Relaxed crystal structures

Tb2Co2I (P63/mmc), relaxed in r2SCAN:
{"group": "P6_3/mmc", "cell": {"a": 3.988, "c": 16.983}, "sites": [["Tb", "4e", 0, 0, 0.105], ["Co", "4f", "1/3", "2/3", 0.504], ["I", "2c", "1/3", "2/3", 0.25]]}

TbCo2As2 (I4/mmm), relaxed in r2SCAN:
{"group": "I4/mmm", "cell": {"a": 3.99, "c": 9.86}, "sites": [["Tb", "2a", 0, 0, 0], ["Co", "4d", 0, 0.5, 0.25], ["As", "4e", 0, 0, 0.3679]]}

Co3Ni2Al5 (R-3m), relaxed in r2SCAN:
{"group": "R-3m", "cell": {"a": 4.036, "c": 24.722}, "sites": [["Co", "3a", 0, 0, 0], ["Co", "6c", 0, 0, 0.2003], ["Ni", "6c", 0, 0, 0.3997], ["Al", "6c", 0, 0, 0.101], ["Al", "6c", 0, 0, 0.2998], ["Al", "3b", 0, 0, 0.5]]}

Ti2Co5Al3 (R-3m), relaxed in r2SCAN:
{"group": "R-3m", "cell": {"a": 4.087, "c": 25.135}, "sites": [["Al", "3a", 0, 0, 0], ["Al", "6c", 0, 0, 0.199], ["Ti", "6c", 0, 0, 0.4001], ["Co", "6c", 0, 0, 0.0999], ["Co", "6c", 0, 0, 0.2997], ["Co", "3b", 0, 0, 0.5]]}

MnCo10Al9 (I4/m), relaxed in r2SCAN:
{"group": "I4/m", "cell": {"a": 8.936, "c": 5.707}, "sites": [["Mn", "2a", 0, 0, 0], ["Al", "2b", 0, 0, 0.5], ["Al", "8h", 0.2979, 0.9015, 0], ["Al", "8h", 0.4012, 0.2, 0], ["Co", "16i", 0.2014, 0.1012, 0.2509], ["Co", "4d", 0, 0.5, 0.25]]}

Fe3Co2Si5 (P212121), relaxed in r2SCAN:
{"group": "P2_12_12_1", "cell": {"a": 4.42, "b": 4.392, "c": 22.14}, "sites": [["Fe", "4a", 0.1376, 0.1418, 0.0281], ["Co", "4a", 0.1369, 0.1398, 0.2282], ["Fe", "4a", 0.1376, 0.141, 0.4274], ["Co", "4a", 0.1431, 0.1387, 0.6291], ["Fe", "4a", 0.1374, 0.1395, 0.8269], ["Si", "4a", 0.8397, 0.8434, 0.168], ["Si", "4a", 0.8441, 0.8441, 0.3683], ["Si", "4a", 0.848, 0.8402, 0.5694], ["Si", "4a", 0.8431, 0.8418, 0.7684], ["Si", "4a", 0.8473, 0.8397, 0.9683]]}

MnCo10Ga9 (I4/m), relaxed in r2SCAN:
{"group": "I4/m", "cell": {"a": 8.959, "c": 5.819}, "sites": [["Mn", "2a", 0, 0, 0], ["Ga", "2b", 0, 0, 0.5], ["Ga", "8h", 0.2929, 0.9015, 0], ["Ga", "8h", 0.3994, 0.1999, 0], ["Co", "16i", 0.2038, 0.0995, 0.2541], ["Co", "4d", 0, 0.5, 0.25]]}

Co8Al7 (P4/m), relaxed in r2SCAN:
{"group": "P4/m", "cell": {"a": 6.31, "c": 8.56}, "sites": [["Co", "1a", 0, 0, 0], ["Al", "2g", 0, 0, 0.3336], ["Al", "4j", 0.4007, 0.8002, 0], ["Al", "8l", 0.401, 0.8006, 0.3324], ["Co", "8l", 0.2963, 0.1004, 0.1654], ["Co", "4k", 0.3001, 0.0997, 0.5], ["Co", "2h", 0.5, 0.5, 0.1664], ["Co", "1d", 0.5, 0.5, 0.5]]}

MnCo10Ga4Al5 (I4/m), relaxed in r2SCAN:
{"group": "I4/m", "cell": {"a": 8.916, "c": 5.786}, "sites": [["Mn", "2a", 0, 0, 0], ["Al", "2b", 0, 0, 0.5], ["Ga", "8h", 0.2967, 0.9007, 0], ["Al", "8h", 0.4001, 0.2017, 0], ["Co", "16i", 0.2021, 0.0997, 0.2517], ["Co", "4d", 0, 0.5, 0.25]]}

MnCo10Al9 (P21/m), relaxed in r2SCAN:
{"group": "P2_1/m", "cell": {"a": 8.921, "b": 5.741, "c": 8.902, "beta": 90.08}, "sites": [["Mn", "2e", 0.1486, 0.25, 0.951], ["Al", "2e", 0.8521, 0.25, 0.0488], ["Al", "2e", 0.4485, 0.25, 0.8518], ["Al", "2e", 0.7506, 0.25, 0.75], ["Al", "2e", 0.051, 0.25, 0.6521], ["Al", "2e", 0.3503, 0.25, 0.5499], ["Al", "2e", 0.6498, 0.25, 0.4498], ["Al", "2e", 0.9497, 0.25, 0.35], ["Al", "2e", 0.2488, 0.25, 0.248], ["Al", "2e", 0.5497, 0.25, 0.1488], ["Co", "4f", 0.0497, 0.0002, 0.1525], ["Co", "4f", 0.3502, -0.0008, 0.0509], ["Co", "4f", 0.2517, -0.0003, 0.7495], ["Co", "4f", 0.5507, 0, 0.6497], ["Co", "4f", 0.1501, 0.0003, 0.4511]]}

MnCo10Al9 (P1), relaxed in r2SCAN:
{"group": "P1", "cell": {"a": 6.949, "b": 6.979, "c": 5.784, "alpha": 65.7, "beta": 65.46, "gamma": 80.8}, "sites": [["Co", "1a", 0, 0, 0], ["Al", "1a", 0.411, 0.2022, 0.6906], ["Al", "1a", 0.7903, 0.4065, 0.4163], ["Al", "1a", 0.2008, 0.6107, 0.1056], ["Al", "1a", 0.5991, 0.8038, 0.8037], ["Al", "1a", -0.0021, -0.0052, 0.5211], ["Al", "1a", 0.4075, 0.2031, 0.2081], ["Al", "1a", 0.7899, 0.4096, 0.8959], ["Al", "1a", 0.2025, 0.6129, 0.5901], ["Al", "1a", 0.599, 0.8046, 0.3039], ["Mn", "1a", 0.0952, 0.2956, 0.0539], ["Co", "1a", 0.4898, 0.504, 0.7578], ["Co", "1a", 0.8999, 0.707, 0.4491], ["Co", "1a", 0.2952, 0.9164, 0.1479], ["Co", "1a", 0.7027, 0.1012, 0.8566], ["Co", "1a", 0.0987, 0.3032, 0.5582], ["Co", "1a", 0.4993, 0.5061, 0.2527], ["Co", "1a", 0.8995, 0.6951, 0.9591], ["Co", "1a", 0.2993, 0.9061, 0.6555], ["Co", "1a", 0.7144, 0.1044, 0.3441]]}

Co8Al7 (I4/mmm), relaxed in r2SCAN:
{"group": "I4/mmm", "cell": {"a": 2.841, "c": 42.286}, "sites": [["Al", "2a", 0, 0, 0], ["Al", "4e", 0, 0, 0.0666], ["Al", "4e", 0, 0, 0.1328], ["Al", "4e", 0, 0, 0.1992], ["Co", "4e", 0, 0, 0.2655], ["Co", "4e", 0, 0, 0.3339], ["Co", "4e", 0, 0, 0.4004], ["Co", "4e", 0, 0, 0.4668]]}

Co8Al7 (P-3m1), relaxed in r2SCAN:
{"group": "P-3m1", "cell": {"a": 3.998, "c": 24.522}, "sites": [["Co", "1a", 0, 0, 0], ["Co", "2d", "1/3", "2/3", 0.0319], ["Al", "2d", "1/3", "2/3", 0.9321], ["Co", "2c", 0, 0, 0.1001], ["Al", "2d", "1/3", "2/3", 0.1344], ["Co", "2d", "1/3", "2/3", 0.8317], ["Al", "2c", 0, 0, 0.2004], ["Co", "2d", "1/3", "2/3", 0.2347], ["Al", "2d", "1/3", "2/3", 0.7327], ["Co", "2c", 0, 0, 0.3009], ["Al", "2d", "1/3", "2/3", 0.3338], ["Co", "2d", "1/3", "2/3", 0.6328], ["Al", "2c", 0, 0, 0.4003], ["Co", "2d", "1/3", "2/3", 0.4335], ["Al", "2d", "1/3", "2/3", 0.5332], ["Co", "1b", 0, 0, 0.5]]}
